Relaxed structures: amorphous In70Ge30 oxide

A learned potential made each cell by melting and quenching, and DFT then relaxed it at 0 K.

A cell of the glass, with its volume free (Ge11In26O61), relaxed in r2SCAN+rVV10:
98
Lattice="10.841 0 0 0 10.841 0 0 0 10.841" pbc="T T T"
O 3.642 5.378 0.203
O 1.422 0.99 0.512
O 6.874 1.393 0.522
In 5.474 9.602 0.484
O 5.886 4.029 0.615
O 9.766 0.108 0.759
O 4.053 0.313 0.942
O 2.29 9.135 0.874
Ge 2.541 4.197 1.024
In 0.245 9.378 1.128
O 9.763 7.854 1.244
O 0.86 4.258 1.608
In 0.156 6.232 1.629
O 4.503 7.891 1.588
In 5.309 2.229 1.669
O 3.317 2.751 1.716
In 5.123 5.793 1.824
O 7.175 6.121 1.821
O 7.09 9.679 1.769
O 8.69 3.091 1.962
In 8.115 0.721 2.058
In 7.984 7.935 2.249
In 2.446 0.925 2.391
O 3.239 5.245 2.578
In 2.922 8.572 2.966
O 1.206 9.956 2.982
In 10.566 3.369 3.171
In 7.837 4.643 3.196
O 1.233 7.162 3.238
O 6.118 1.122 3.315
O 5.8 3.852 3.275
O 9.793 5.503 3.286
O 1.018 1.798 3.565
O 3.692 10.508 3.704
O 9.113 0.379 3.83
O 8.697 8.085 4.188
In 2.427 5.696 4.425
In 0.26 0.13 4.492
Ge 5.219 0.141 4.454
O 6.398 5.981 4.488
O 8.911 3.312 4.645
O 1.025 4.12 4.797
In 10.39 7.018 4.79
O 3.72 7.595 4.79
O 6.242 9.541 4.77
Ge 5.461 4.5 4.899
In 8.317 9.873 5.226
O 3.887 4.662 5.537
In 5.729 7.651 5.524
O 10.43 9.571 5.85
O 4.837 0.868 6.018
O 10.739 1.762 6.043
Ge 8.981 2.225 5.994
O 1.227 6.673 5.965
O 6.541 3.704 6.086
Ge 1.152 3.113 6.196
O 7.947 0.878 6.412
O 9.117 6.336 6.497
In 2.797 7.807 6.742
O 2.463 2.252 6.928
O 2.336 9.809 6.98
O 6.093 6.383 7.226
O 7.969 8.943 7.157
In 5.629 2.398 7.387
O 4.991 8.586 7.36
O 9.021 3.23 7.477
In 7.743 5.013 7.467
O 0.724 4.149 7.603
Ge 8.988 7.599 7.737
In 0.397 9.907 7.755
In 4.17 10.514 7.797
O 10.588 7.923 8.318
O 4.117 3.391 8.445
O 5.87 0.75 8.548
O 2.689 6.765 8.497
In 7.665 10.667 8.51
Ge 6.168 7.675 8.586
O 9.646 0.064 8.795
O 0.657 1.9 8.823
Ge 2.497 2.587 8.776
Ge 10.325 3.351 8.782
O 6.834 3.812 8.919
In 0.781 6.052 8.851
O 7.885 6.875 8.904
O 3.145 0.98 9.197
O 9.91 4.946 9.411
In 5.053 4.786 9.599
O 6.648 9.138 9.587
O 5.251 6.852 9.842
O 3.836 9.444 9.751
O 0.973 10.132 9.766
O 9.559 2.394 10.141
O 1.996 3.682 10.108
Ge 10.664 0.841 10.193
In 3.166 7.47 10.485
Ge 2.663 10.648 10.546
In 7.769 3.248 10.815
O 1.207 6.733 10.788

A cell of the glass, with its volume free (Ge11In26O61), relaxed in r2SCAN+rVV10:
98
Lattice="10.7798 0 0 0 10.7798 0 0 0 10.7798" pbc="T T T"
O 4.393 3.149 0.093
O 7.263 9.931 0.177
Ge 7.747 3.536 0.532
O 7.933 7.481 0.526
O 4.171 0.584 0.749
O 7.223 1.806 0.688
Ge 1.587 7.792 0.702
O 10.624 7.783 0.815
Ge 6.477 8.468 0.838
In 3.458 4.881 0.917
Ge 10.408 0.766 1.052
O 1.333 0.749 1.374
O 9.147 4.528 1.414
O 2.253 6.409 1.489
O 2.269 3.291 1.643
O 2.587 8.987 1.607
O 9.496 10.195 1.659
In 5.389 1.857 1.817
O 6.571 3.703 2.031
In 9.127 6.653 1.997
O 9.646 1.971 2.11
O 4.687 5.688 2.399
O 5.887 8.654 2.483
Ge 9.878 3.579 2.787
In 3.859 7.66 2.863
Ge 6.146 5.013 3.13
O 7.375 6.242 3.128
In 1.988 10.472 3.053
O 3.687 1.717 3.239
In 8.312 0.007 3.259
Ge 2.26 2.88 3.379
O 6.454 1.027 3.517
O 0.633 4.061 3.451
O 8.569 8.712 3.657
O 10.228 6.631 3.801
O 8.687 3.737 4.027
O 0.334 9.708 3.986
O 3.614 9.739 4.039
O 1.158 1.562 4.153
O 2.164 7.419 4.228
Ge 10.194 8.322 4.404
O 2.949 4.025 4.53
In 6.761 7.923 4.45
O 6.001 4.177 4.656
O 4.835 7.269 4.73
In 4.68 0.565 4.8
In 1.568 5.599 4.873
O 8.767 0.75 5.12
In 7.363 2.354 5.197
In 8.962 5.209 5.533
In 3.362 8.372 5.718
O 6.716 9.656 5.839
O 7.524 6.607 5.865
Ge 1.142 1.471 5.975
O 5.433 2.035 6.104
In 4.51 4.124 6.134
O 9.884 8.347 6.138
O 2.856 1.378 6.167
O 0.077 5.534 6.292
O 8.411 3.467 6.59
O 4.318 10.109 6.622
O 2.952 5.46 6.73
In 8.774 10.057 6.723
O 0.478 2.863 6.84
O 0.283 0.256 6.987
O 1.983 8.189 7.241
Ge 5.805 9.389 7.429
O 4.968 7.779 7.677
In 4.228 1.251 7.812
O 5.821 4.883 7.799
In 6.893 6.788 7.829
In 10.519 6.923 7.836
In 1.693 4.132 8.046
O 8.467 0.811 8.102
O 3.687 3.267 8.169
O 7.416 8.84 8.168
O 8.713 5.914 8.324
In 7.776 3.988 8.409
In 1.272 9.768 8.388
In 3.122 6.811 8.467
In 10.221 1.877 8.595
O 6.038 2.459 8.801
O 10.251 8.785 8.766
O 5.432 10.527 8.833
O 1.212 5.921 8.973
O 2.728 0.275 9.177
Ge 5.068 3.965 9.321
In 7.089 0.822 9.64
O 1.129 2.732 9.55
O 4.029 5.437 9.761
O 8.886 3.035 9.904
O 2.268 8.338 9.91
O 10.266 0.353 10.136
O 6.718 4.579 10.263
In 3.926 9.709 10.405
In 9.195 9.086 10.493
O 5.061 8.029 10.708
In 2.587 1.86 10.773

A cell of the glass, with its volume free (Ge12In26O63), relaxed in r2SCAN+rVV10:
101
Lattice="10.8509 0 0 0 10.8509 0 0 0 10.8509" pbc="T T T"
O 1.737 8.615 0.109
O 5.46 0.337 0.176
O 0.118 1.34 0.233
O 4.777 8.76 0.267
O 10.154 9.723 0.288
O 0.898 4.078 0.44
O 5.917 5.826 0.442
In 4.164 1.993 0.477
O 8.392 4.504 1.041
In 3.232 7.614 1.247
In 9.144 0.486 1.301
O 5.872 3.168 1.432
In 7.727 6.593 1.374
In 6.376 9.777 1.401
O 3.062 5.486 1.524
O 9.93 6.667 1.674
In 0.088 8.58 1.787
In 0.836 2.558 1.88
O 2.964 2.469 2.021
O 7.877 8.533 2.118
In 4.915 4.875 2.199
O 7.232 0.77 2.443
O 9.576 2.2 2.461
O 1.443 7.226 2.538
In 7.617 2.997 2.596
O 9.846 10.175 3.045
O 6.427 6.229 3.226
O 3.674 8.02 3.226
In 10.816 5.847 3.435
O 5.863 9.806 3.437
O 1.377 9.517 3.488
O 1.201 1.254 3.572
O 0.575 3.93 3.567
O 8.498 4.463 3.861
O 4.503 3.967 3.974
In 3.129 2.259 4.103
Ge 6.538 0.532 4.174
Ge 2.12 8.02 4.17
In 8.544 8.853 4.212
Ge 0.287 10.723 4.296
O 9.162 6.826 4.393
In 5.335 8.056 4.368
In 9.908 2.868 4.499
Ge 7.611 5.879 4.633
O 4.873 1.052 4.667
O 7.42 2.108 4.65
O 1.118 6.759 4.966
O 10.278 1.059 5.408
O 7.087 7.653 5.39
O 7.517 10.398 5.421
O 10.339 9.397 5.524
O 4.107 6.911 5.643
O 2.549 3.622 5.727
In 4.383 4.863 5.814
O 2.34 8.852 5.832
O 6.657 5.007 5.862
O 2.335 1.017 6.103
O 4.788 9.433 6.224
O 9.273 3.52 6.456
In 7.226 3.08 6.576
In 4.328 0.602 6.707
In 0.445 7.81 6.665
In 9.246 0.017 6.875
O 5.266 2.589 6.916
Ge 2.066 2.533 7.005
Ge 3.625 8.109 6.982
In 6.618 8.899 7.123
O 10.223 6.125 7.307
Ge 10.233 4.465 7.597
O 2.291 7.056 7.69
O 8.52 9.089 7.721
O 0.696 3.247 7.885
O 3.985 4.867 7.861
O 5.202 7.672 8.011
O 7.839 1.331 8.058
O 3.232 2.116 8.282
O 10.624 0.448 8.447
Ge 4.635 3.33 8.494
O 5.498 10.606 8.572
O 6.339 4.432 8.696
O 0.367 8.562 8.74
O 3.14 9.184 8.705
O 9.439 4.082 9.17
In 5.195 6.126 9.302
In 9.842 2.058 9.427
Ge 1.873 7.629 9.354
Ge 6.818 0.771 9.591
O 5.596 2.253 9.632
In 9.129 8.671 9.628
O 1.035 6.071 9.918
Ge 4.274 10.034 9.911
In 1.034 10.513 9.955
O 3.321 6.631 10.126
O 3.664 3.851 10.243
O 8.523 6.824 10.21
O 7.643 10.137 10.343
O 2.985 0.323 10.447
In 7.014 3.827 10.526
O 8.034 1.834 10.637
Ge 2.368 5.01 10.768
In 10.069 5.4 10.79

A cell of the glass, with its volume free (Ge11In26O61), relaxed in r2SCAN+rVV10:
98
Lattice="10.8469 0 0 0 10.8469 0 0 0 10.8469" pbc="T T T"
O 0.396 5.14 0.028
O 4.011 1.304 0.078
In 1.818 6.698 0.081
In 3.404 9.971 0.28
O 1.393 10.762 0.369
Ge 0.237 9.407 0.452
O 3.64 7.796 0.575
In 8.242 10.686 0.614
O 7.133 1.759 0.912
In 2.848 3.133 1.154
O 8.61 5.285 1.178
O 5.639 6.241 1.236
Ge 6.888 5.02 1.292
In 9 7.25 1.501
O 9.617 9.219 1.523
O 1.157 8.296 1.565
In 5.302 1.029 1.829
O 2.371 5.41 1.793
O 6.589 9.94 1.763
In 0.343 4.784 2.107
O 9.371 0.932 2.257
O 3.809 10.473 2.274
O 1.263 2.866 2.402
In 3.775 6.839 2.531
O 4.161 2.584 2.649
In 8.124 2.441 2.849
O 6.771 4.125 2.81
O 10.539 6.674 2.924
In 0.42 1.109 2.976
O 7.518 7.383 3.072
Ge 6.526 8.829 3.087
O 9.774 3.83 3.233
Ge 0.673 8.171 3.354
O 6.533 1.333 3.637
O 4.957 8.296 3.615
O 1.16 10.063 3.577
O 2.295 7.707 3.904
O 4.496 5.59 4.023
In 3.334 9.625 4.129
In 4.106 3.595 4.34
In 6.458 5.717 4.448
O 7.242 9.612 4.557
Ge 9.368 4.351 4.836
O 10.365 8.587 4.813
Ge 6.414 0.29 5.014
O 8.442 5.789 5.012
O 0.399 1.368 5.131
O 4.672 0.196 5.24
O 8.483 2.879 5.17
O 5.816 3.753 5.574
In 8.578 7.944 5.662
In 0.541 10.222 5.748
O 2.718 3.923 5.804
O 10.694 4.521 5.973
O 6.622 7.23 6.024
O 2.558 9.733 6.132
O 7.183 0.73 6.508
In 1.209 2.725 6.538
O 3.941 7.437 6.853
O 1.193 6.784 6.98
In 8.715 2.14 7.055
In 2.966 5.541 7.176
In 3.932 0.085 7.279
Ge 5.75 3.419 7.283
Ge 5.576 7.789 7.31
O 8.415 9.389 7.344
Ge 10.75 5.634 7.432
O 9.395 6.891 7.434
O 5.694 9.579 7.488
O 2.417 1.486 7.829
O 0.434 9.827 7.8
O 5.153 1.857 7.925
O 10.585 2.088 7.894
O 7.381 3.703 7.935
In 2.175 8.409 8.004
O 4.559 4.46 8.06
O 1.201 4.427 8.183
Ge 7.22 10.441 8.198
O 9.716 4.75 8.675
O 6.117 6.88 8.748
O 8.066 1.112 8.754
In 9.708 8.657 8.799
O 3.246 9.876 9.025
In 7.992 5.891 9.106
O 2.914 6.581 9.118
In 0.747 0.734 9.224
In 3.601 2.624 9.243
Ge 0.144 3.781 9.707
O 0.681 8.224 9.927
O 7.024 9.911 9.86
In 7.769 2.73 10.016
O 1.522 2.624 10.141
In 4.703 6.063 10.146
O 9.96 10.39 10.128
O 8.749 7.437 10.228
O 6.735 4.535 10.388
O 9.752 2.801 10.522
O 3.903 4.174 10.598
